Relaxed surfaces of YBiGeO5 (Pbca)

Miller indices refer to the conventional cell with roughly a = 5.4 Å, b = 15.4 Å, c = 11.2 Å. A slab's termination, or an adsorbate's site, needn't be the most stable one. Unless it was free, the lattice is the bulk crystal's, which may come from another functional.

A (010) slab (8 Bi, 8 Ge, 40 O and 8 Y atoms), relaxed in r2SCAN:
64
Lattice="5.3514 0 0 0 11.0656 0 0 0 30.1933" pbc="T T F"
Bi 2.455 6.834 7.784
Bi 5.131 9.765 7.784
O 0.374 0.786 8.008
O 3.05 4.746 8.008
O 4.007 7.826 8.77
O 1.331 8.773 8.77
O 1.707 6.159 9.635
O 4.383 10.439 9.635
Ge 0.084 0.891 9.739
Ge 2.759 4.642 9.739
O 1.604 0.4 10.464
O 4.28 5.132 10.464
Y 5.264 7.131 10.563
Y 2.588 9.467 10.563
O 4.627 2.061 10.741
O 1.952 3.471 10.741
O 3.38 7.677 11.71
O 0.705 8.921 11.71
Y 2.66 1.582 12.022
Y 5.335 3.951 12.022
O 1.028 5.979 12.306
O 3.704 10.619 12.306
Ge 2.601 6.574 12.816
Ge 5.276 10.024 12.816
O 1.002 0.304 13.192
O 3.678 5.228 13.192
O 4.061 2.619 13.511
O 1.385 2.913 13.511
O 2.358 7.35 14.392
O 5.033 9.248 14.392
Bi 0.257 1.634 14.85
Bi 2.933 3.898 14.85
Bi 0.257 7.167 15.343
Bi 2.933 9.431 15.343
O 2.358 1.818 15.801
O 5.033 3.715 15.801
O 4.061 8.152 16.683
O 1.385 8.446 16.683
O 1.002 5.837 17.001
O 3.678 10.761 17.001
Ge 2.601 1.042 17.378
Ge 5.276 4.491 17.378
O 1.028 0.447 17.887
O 3.704 5.086 17.887
Y 2.66 7.115 18.171
Y 5.335 9.484 18.171
O 3.38 2.144 18.483
O 0.705 3.388 18.483
O 4.627 7.594 19.452
O 1.952 9.004 19.452
Y 5.264 1.599 19.63
Y 2.588 3.934 19.63
O 1.604 5.933 19.729
O 4.28 10.665 19.729
Ge 0.084 6.424 20.454
Ge 2.759 10.175 20.454
O 1.707 0.626 20.559
O 4.383 4.907 20.559
O 4.007 2.293 21.423
O 1.331 3.24 21.423
O 0.374 6.319 22.185
O 3.05 10.279 22.185
Bi 2.455 1.301 22.41
Bi 5.131 4.232 22.41

A (001) slab (8 Bi, 8 Ge, 40 O and 8 Y atoms), relaxed in r2SCAN:
64
Lattice="5.3514 0 0 0 15.2741 0 0 0 26.9556" pbc="T T F"
O 4.217 5.613 8.446
O 1.625 7.339 8.428
O 3.81 13.25 8.446
O 1.05 14.977 8.428
Ge 2.808 6.335 9.187
Ge 5.219 13.972 9.187
Bi 5.316 3.956 9.382
Bi 2.711 11.593 9.382
Y 2.486 0.686 9.712
Y 0.19 8.323 9.712
O 1.982 4.934 9.925
O 0.694 12.571 9.925
O 3.819 2.528 10.325
O 3.608 7.449 10.313
O 4.208 10.165 10.325
O 4.419 15.086 10.313
O 1.223 2.269 10.783
O 1.452 9.906 10.783
O 4.881 4.704 11.391
O 3.146 12.341 11.391
O 0.861 7.297 11.495
O 1.814 14.934 11.495
Bi 2.658 3.67 11.687
Bi 0.018 11.307 11.687
Y 5.227 0.973 12.011
Y 2.8 8.61 12.011
Ge 5.274 6.134 12.396
Ge 2.753 13.772 12.396
O 3.727 6.678 13.013
O 4.3 14.315 13.013
O 3.577 2.051 13.192
O 4.45 9.688 13.192
O 0.902 5.586 13.763
O 1.774 13.223 13.763
O 1.051 0.959 13.943
O 1.625 8.596 13.943
Ge 2.598 1.503 14.559
Ge 0.077 9.14 14.559
Y 2.551 6.664 14.944
Y 0.124 14.301 14.944
Bi 5.334 3.967 15.268
Bi 2.694 11.604 15.268
O 3.537 0.34 15.461
O 4.49 7.977 15.461
O 2.205 2.933 15.565
O 0.471 10.57 15.565
O 3.899 5.368 16.173
O 4.128 13.005 16.173
O 0.933 0.188 16.643
O 1.143 5.109 16.631
O 1.743 7.825 16.643
O 1.533 12.746 16.631
O 4.657 2.703 17.031
O 3.37 10.34 17.031
Y 5.162 6.951 17.244
Y 2.865 14.588 17.244
Bi 2.641 3.681 17.573
Bi 0.035 11.318 17.573
Ge 0.132 1.302 17.768
Ge 2.543 8.939 17.768
O 4.301 0.298 18.528
O 1.542 2.024 18.509
O 3.726 7.935 18.528
O 1.134 9.661 18.509

A (011) slab (16 Bi, 16 Ge, 80 O and 16 Y atoms), relaxed in r2SCAN:
128
Lattice="5.3514 0 0 0 18.8612 0 0 0 32.5326" pbc="T T F"
O 1.171 14.822 7.501
O 0.808 5.024 8.024
Y 2.653 6.211 8.09
O 4.218 7.753 8.234
O 2.321 1.773 8.392
Ge 0.387 15.99 8.47
O 1.204 17.523 8.528
Bi 0.432 0.852 8.595
O 3.926 12.099 8.634
Bi 2.359 10.526 8.665
O 4.009 16.016 8.693
Y 2.781 14.034 8.789
O 1.38 12.316 9.203
Ge 0.004 4.511 9.469
O 1.55 7.412 9.457
O 0.328 9.845 9.517
O 5.036 2.789 9.615
Ge 5.261 8.118 9.582
O 3.7 5.206 9.65
O 1.177 15.368 10.144
O 4.064 0.298 10.28
Y 2.698 17.447 10.297
Bi 2.934 2.119 10.369
Bi 5.036 11.793 10.421
O 1.344 0.459 10.552
O 3.058 10.447 10.649
O 4.04 14.032 10.696
O 0.948 4.914 10.908
O 4.536 7.67 11.111
Y 2.571 6.451 11.411
Ge 5.198 15.177 11.362
O 4.495 16.74 11.53
O 1.871 8.4 12.245
Ge 2.674 9.932 12.312
Y 5.313 18.761 12.257
O 1.898 17.379 12.463
O 3.793 1.503 12.751
O 0.44 14.416 12.819
Bi 0.208 4.164 13.011
O 1.638 11.158 13.03
O 3.976 5.802 13.064
O 4.248 9.933 13.089
Bi 2.476 13.351 13.225
O 1.296 5.999 13.349
Y 5.245 7.831 13.291
O 1.132 1.039 13.881
O 2.283 3.564 13.869
Ge 2.722 17.07 13.97
Ge 2.693 1.836 14.052
O 3.081 15.335 14.207
O 4.269 17.867 14.214
Y 0.055 11.018 14.788
O 4.037 12.878 14.773
Bi 2.871 5.491 14.891
O 3.653 7.712 14.959
O 1.041 8.945 14.964
O 1.348 13.047 15.012
Bi 5.137 14.689 15.1
O 4.961 4.511 15.194
O 1.669 17.426 15.362
O 3.444 1.509 15.598
Y 0.059 0.253 15.749
Ge 2.615 8.894 15.755
O 3.42 10.433 15.871
O 0.744 2.244 16.662
Ge 5.291 3.782 16.778
Y 2.735 12.424 16.783
O 0.769 11.167 16.934
O 4.345 14.112 17.171
O 2.286 8.166 17.338
Bi 2.461 16.849 17.432
O 4.023 18.491 17.52
O 3.716 3.732 17.569
O 0.977 4.965 17.574
Bi 0.196 7.185 17.642
Y 2.731 1.659 17.745
O 1.361 18.66 17.76
O 1.593 13.671 18.318
O 0.406 16.203 18.325
Ge 0.017 10.841 18.48
Ge 0.046 14.468 18.562
O 4.959 9.113 18.663
O 3.808 11.638 18.651
Y 2.569 4.845 19.241
O 3.972 6.678 19.184
Bi 5.151 18.187 19.307
O 1.572 2.744 19.444
O 4.314 1.519 19.503
O 1.3 6.875 19.469
Bi 2.884 8.513 19.521
O 3.115 17.122 19.714
O 1.117 11.174 19.782
O 4.573 14.158 20.069
Ge 5.35 2.745 20.221
O 4.547 4.276 20.288
Y 2.637 12.777 20.276
O 1.819 14.797 21.002
Y 5.247 6.226 21.122
Ge 2.522 16.361 21.17
O 1.86 5.007 21.422
O 3.624 7.763 21.625
O 1.364 17.506 21.836
O 0.382 2.23 21.884
O 4.02 12.218 21.98
Bi 2.361 0.884 22.112
Bi 0.258 10.558 22.163
Y 0.023 14.091 22.235
O 1.388 12.379 22.253
O 3.853 16.17 22.389
O 1.024 7.471 22.882
O 2.36 9.888 22.918
O 3.004 2.832 23.016
Ge 2.586 4.559 22.951
O 4.226 5.265 23.076
Ge 2.68 8.165 23.064
O 4.056 0.361 23.329
Y 0.106 17.504 23.744
O 1.334 15.522 23.839
O 1.25 0.578 23.898
Bi 5.035 2.15 23.868
Bi 3.108 11.824 23.937
O 3.88 14.015 24.005
O 4.996 10.903 24.141
Ge 3.063 15.548 24.062
O 1.543 4.924 24.299
Y 5.329 6.466 24.442
O 3.483 7.652 24.508
O 3.847 16.716 25.031

A (120) slab (24 Bi, 24 Ge, 120 O and 24 Y atoms), relaxed in r2SCAN:
192
Lattice="11.0656 0 0 0 18.6507 0 0 0 29.9869" pbc="T T F"
O 8.924 13.38 7.741
Bi 7.054 8.288 8.314
O 8.476 9.79 8.299
Y 7.515 11.831 8.32
O 8.46 0.702 8.422
O 8.109 3.875 8.385
O 0.339 0.977 8.504
Bi 9.527 17.577 8.714
Y 9.76 2.449 8.755
O 5.487 5.274 8.804
O 5.821 9.914 8.77
O 4.17 7.787 9.025
O 1.887 17.197 9.138
Ge 9.831 13.419 9.247
Ge 6.686 4.113 9.343
O 0.447 13.1 9.546
Ge 1.183 0.015 9.711
Ge 4.38 9.393 9.75
O 3.141 10.558 9.7
O 5.87 2.659 9.949
O 9.034 11.949 9.886
O 6.319 12.648 9.859
O 9.372 14.861 10.168
Y 7.046 0.75 10.288
O 7.876 7.927 10.284
O 8.069 17.404 10.266
Bi 4.394 6.185 10.437
O 10.684 18.028 10.447
Y 9.324 9.917 10.494
O 10.942 3.557 10.556
Bi 1.713 15.408 10.575
O 8.785 2.046 10.661
O 3.224 4.232 10.714
Bi 9.212 6.241 10.703
O 2.855 13.547 10.709
O 7.323 5.027 10.777
Y 1.659 11.657 10.828
O 4.978 0.058 10.853
O 10.683 8.117 10.913
Bi 7.293 15.399 10.871
O 2.078 0.871 10.955
O 3.662 16.041 11.134
Y 3.969 2.095 11.184
O 2.064 6.68 11.29
O 4.997 8.965 11.379
Ge 6.627 12.046 11.46
O 7.484 10.507 11.554
Ge 9.976 2.707 11.753
Ge 1.07 8.003 11.948
Ge 4.481 17.377 11.915
O 2.001 9.463 12.021
O 10.643 10.99 11.985
Bi 1.758 4.654 12.153
O 7.4 13.437 12.263
O 5.136 11.816 12.359
Y 9.511 17.977 12.385
O 7.568 0.49 12.492
Y 6.967 8.512 12.49
O 5.934 16.544 12.467
O 8.433 6.556 12.622
Bi 3.855 13.772 12.582
O 8.499 15.946 12.574
O 10.626 1.403 12.7
O 9.273 3.901 12.837
O 2.565 11.999 12.874
O 1.767 14.769 12.934
O 5.314 2.135 13.037
O 2.643 2.65 12.984
Bi 7.138 4.741 13.031
O 0.516 17.26 13.038
O 5.772 6.65 13.1
Y 3.897 10.033 13.096
Bi 9.473 14.004 13.063
O 3.515 18.022 13.23
Y 1.599 0.61 13.333
O 9.005 9.093 13.443
O 3.462 5.14 13.593
O 0.495 7.515 13.557
Ge 10.007 10.527 13.574
Ge 6.61 1.171 13.785
Ge 1.056 15.926 14.059
Ge 4.396 6.516 14.206
O 5.994 9.537 14.219
O 9.181 11.96 14.221
O 3.459 7.972 14.267
Y 7.081 16.472 14.454
Y 9.547 7.066 14.622
O 8.986 17.776 14.623
Bi 3.821 3.098 14.722
O 0.263 10.304 14.698
O 10.719 15.064 14.685
O 7.452 2.341 14.803
Bi 1.589 12.214 14.844
O 8.174 14.425 14.764
O 6.007 18.523 14.798
O 8.202 5.119 14.916
Bi 9.477 3.365 15.143
O 2.864 10.461 15.071
O 2.892 1.155 15.223
O 3.614 13.239 15.184
O 5.059 15.708 15.189
O 0.347 0.515 15.302
O 10.802 5.276 15.289
Bi 7.245 12.481 15.265
Y 1.519 8.513 15.365
O 2.08 16.454 15.364
Y 3.985 17.759 15.533
O 7.607 7.608 15.72
O 1.885 3.62 15.766
O 5.071 6.043 15.767
Ge 6.669 9.064 15.781
Ge 10.009 18.304 15.928
Ge 4.456 14.409 16.202
Ge 1.058 5.053 16.413
O 10.571 8.064 16.43
O 7.603 10.44 16.394
O 2.061 6.487 16.544
Y 9.466 14.97 16.654
O 7.55 16.208 16.757
Bi 1.592 1.576 16.924
Y 7.169 5.547 16.891
O 5.294 8.929 16.886
O 5.751 13.445 16.95
O 10.55 16.97 16.949
Bi 3.927 10.839 16.956
O 8.423 12.93 17.003
O 9.298 0.811 17.053
O 8.501 3.58 17.113
O 1.793 11.678 17.15
O 0.44 14.177 17.287
Bi 7.211 1.808 17.405
O 2.633 9.024 17.365
O 2.567 18.285 17.413
Y 4.099 7.068 17.497
O 3.497 15.09 17.495
O 5.132 17.687 17.52
O 5.929 3.763 17.628
Y 1.554 16.253 17.602
O 3.665 2.143 17.724
Bi 9.307 10.926 17.834
O 0.422 4.59 18.002
O 9.065 6.117 17.965
Ge 9.995 7.576 18.039
Ge 6.585 16.853 18.071
Ge 1.09 12.872 18.234
O 3.581 5.073 18.432
Ge 4.438 3.534 18.526
O 6.069 6.615 18.608
O 9.002 8.9 18.697
Y 7.096 13.484 18.803
O 7.404 18.189 18.852
O 8.988 14.709 19.031
Bi 3.773 0.181 19.116
O 0.383 7.462 19.074
O 6.088 15.522 19.134
Y 9.407 3.923 19.159
O 3.743 10.553 19.21
O 8.211 2.033 19.278
Bi 1.854 9.339 19.283
O 7.841 11.348 19.273
O 2.281 13.534 19.326
Bi 9.352 0.172 19.412
O 0.124 12.023 19.431
Y 1.742 5.663 19.493
Bi 6.672 9.395 19.549
O 0.381 16.202 19.54
O 3.19 7.653 19.703
Y 4.02 14.83 19.699
O 2.996 16.827 19.72
O 1.694 0.719 19.819
O 5.195 12.921 20.038
O 4.747 2.931 20.128
O 2.032 3.63 20.101
Ge 6.686 6.187 20.237
O 7.925 5.022 20.287
Ge 9.883 15.565 20.276
O 10.618 2.479 20.441
Ge 4.38 11.467 20.644
Ge 1.235 2.161 20.74
O 9.179 17.034 20.849
O 6.896 7.793 20.962
O 5.245 5.666 21.217
O 5.579 10.305 21.183
Y 1.305 13.13 21.231
Bi 1.538 16.654 21.273
O 10.727 14.603 21.483
O 2.956 11.705 21.602
O 2.606 14.878 21.565
Y 3.551 3.749 21.667
O 2.589 5.79 21.688
Bi 4.011 7.291 21.673
O 2.141 2.199 22.246

A (111) slab (24 Bi, 24 Ge, 120 O and 24 Y atoms), relaxed in r2SCAN:
192
Lattice="12.2917 0 0 2.3299 16.0159 0 0 0 29.7344" pbc="T T F"
Bi 8.061 14.984 7.784
O 7.131 4.817 8.22
O 9.741 1.291 8.349
O 8.307 13.033 8.347
O 9.967 15.46 8.412
O 4.643 1.429 8.699
O 8.85 7.496 8.693
O 5.561 9.373 8.688
Y 11.578 2.31 8.823
Bi 4.154 14.96 8.835
O 1.308 3.143 9.033
O 11.351 8.662 9.014
Y 13.069 10.015 9.03
Y 6.93 11.142 9.036
Y 5.838 3.363 9.074
O 5.093 12.481 9.088
O 0.169 0.185 9.237
Ge 8.432 0.753 9.329
O 8.891 10.306 9.377
O 11.957 11.829 9.384
O 1.675 8.092 9.632
Ge 9.664 8.774 9.553
O 10.331 4.068 9.654
Bi 8.113 5.781 9.714
Bi 12.476 6.672 9.787
O 3.978 4.197 9.933
O 2.636 10.797 9.855
O 7.458 15.066 9.853
O 7.285 1.89 9.969
Bi 13.126 14.599 10.026
O 3.045 13.671 10.101
Ge 4.401 0.634 10.223
Ge 5.582 8.643 10.247
Ge 3.806 12.01 10.186
Ge 2.325 3.755 10.293
O 2.695 0.055 10.405
O 6.217 6.979 10.399
Bi 9.202 13.548 10.53
O 11.498 15.923 10.727
O 1.63 5.305 10.86
O 7.582 12.303 10.886
O 11.503 2.123 10.98
O 6.515 4.284 10.983
O 6.494 9.949 11.031
Ge 11.802 11.626 11.116
Ge 10.456 3.513 11.304
O 9.678 8.632 11.33
O 12.535 10.061 11.438
O 4.28 8.601 11.474
Y 0.901 0.926 11.707
O 4.94 1.384 11.68
O 2.286 2.72 11.741
O 10.168 11.816 11.691
O 12.648 13.066 11.692
Bi 5.052 5.557 11.764
O 12.507 7.246 11.848
Y 2.127 8.743 11.781
O 4.414 11.869 11.829
O 13.929 15.356 11.835
Y 8.362 10.396 12.084
O 9.175 2.76 12.223
Bi 6.148 13.411 12.196
Y 6.949 2.472 12.276
O 11.138 4.766 12.322
O 8.264 14.228 12.665
Y 9.859 0.589 12.921
Bi 0.912 5.498 13.038
O 7.599 0.439 13.059
Y 10.952 8.36 13.144
O 5.173 3.695 13.236
Y 5.039 10.069 13.198
Bi 14.249 13.532 13.235
O 2.276 0.163 13.308
O 6.792 11.698 13.298
O 2.429 7.164 13.395
Y 3.674 1.999 13.543
O 6.508 6.018 13.462
O 6.954 8.939 13.453
O 2.687 10.12 13.481
O 11.882 1.431 13.565
O 9.122 7.083 13.67
O 9.704 10.104 13.919
Ge 8.737 15.458 13.863
Ge 7.438 7.405 14.067
O 12.603 14.632 14.076
Bi 9.967 5.11 14.33
O 11.661 6.484 14.345
O 5.377 13.717 14.394
O 5.077 0.395 14.49
O 7.444 2.92 14.561
O 13.206 11.988 14.572
Bi 11.087 13.002 14.625
O 1.821 2.781 14.697
O 12.472 9.142 14.665
Ge 13.757 10.304 14.74
Ge 4.504 15.2 14.765
Ge 12.447 2.265 14.969
Ge 3.194 7.161 14.994
O 2.838 14.684 15.038
Bi 5.865 4.463 15.109
O 4.48 8.323 15.069
O 9.545 1.054 15.245
O 3.745 5.477 15.162
O 9.507 14.545 15.174
O 11.574 3.749 15.34
O 5.29 10.981 15.39
Bi 6.985 12.355 15.405
O 4.348 2.833 15.658
Ge 9.513 10.06 15.668
O 7.248 7.361 15.815
Ge 8.214 2.007 15.872
O 7.829 10.382 16.064
O 2.74 0.018 16.169
Y 13.277 15.466 16.192
O 1.973 7.345 16.253
O 9.997 8.526 16.282
O 2.23 10.301 16.339
O 10.443 11.447 16.273
O 12.346 1.286 16.427
O 10.159 5.768 16.436
Bi 2.702 3.933 16.499
Y 11.913 7.396 16.536
O 11.779 13.77 16.499
Y 6 9.105 16.59
O 7.022 1.01 16.676
Bi 3.747 11.967 16.696
Y 4.762 0.861 16.814
O 8.687 3.237 17.07
O 5.813 12.699 17.413
Bi 10.803 4.054 17.538
O 7.777 14.705 17.512
Y 10.002 14.993 17.458
Y 8.59 7.069 17.65
O 3.023 2.109 17.899
O 12.538 5.596 17.906
O 4.444 10.219 17.887
Y 1.429 0.523 18.027
O 4.304 4.399 18.043
O 6.784 5.649 18.043
Y 2.532 8.722 17.953
Bi 11.9 11.908 17.971
O 2.374 14.745 17.993
O 9.682 0.065 18.055
O 4.416 7.404 18.296
O 12.672 8.864 18.26
O 7.274 8.833 18.405
Ge 6.496 13.952 18.431
Ge 5.15 5.839 18.619
O 10.457 7.516 18.703
O 9.37 5.162 18.849
O 10.436 13.181 18.752
O 5.448 15.342 18.754
O 3.029 12.16 18.874
O 5.453 1.542 19.008
Bi 7.75 3.917 19.205
O 11.926 1.394 19.329
O 10.735 10.486 19.335
Ge 2.335 13.71 19.441
Ge 10.221 0.815 19.511
Ge 0.854 5.455 19.549
Ge 11.37 8.822 19.488
O 1.615 3.794 19.633
Bi 3.825 2.866 19.709
O 12.973 13.268 19.802
O 9.666 15.575 19.765
O 9.493 2.399 19.881
O 2.024 6.668 19.879
Bi 4.475 10.793 19.947
Bi 8.838 11.684 20.02
O 2.984 9.373 20.103
O 6.62 13.397 20.08
Ge 7.288 8.691 20.182
Ge 6.189 0.696 20.405
O 4.995 5.636 20.35
O 8.061 7.159 20.357
O 2.161 1.265 20.497
O 11.859 4.984 20.646
Y 10.022 6.323 20.699
Y 3.883 7.45 20.705
O 5.6 8.803 20.72
Y 11.113 14.102 20.661
O 3.352 14.322 20.701
Bi 0.506 2.505 20.899
Y 5.373 15.155 20.912
O 9.979 0.021 21.036
O 11.39 8.092 21.047
O 8.101 9.969 21.042
O 6.984 2.005 21.322
O 4.881 0.158 21.385
O 8.644 4.432 21.388
O 9.821 12.648 21.514
Bi 8.89 2.481 21.95
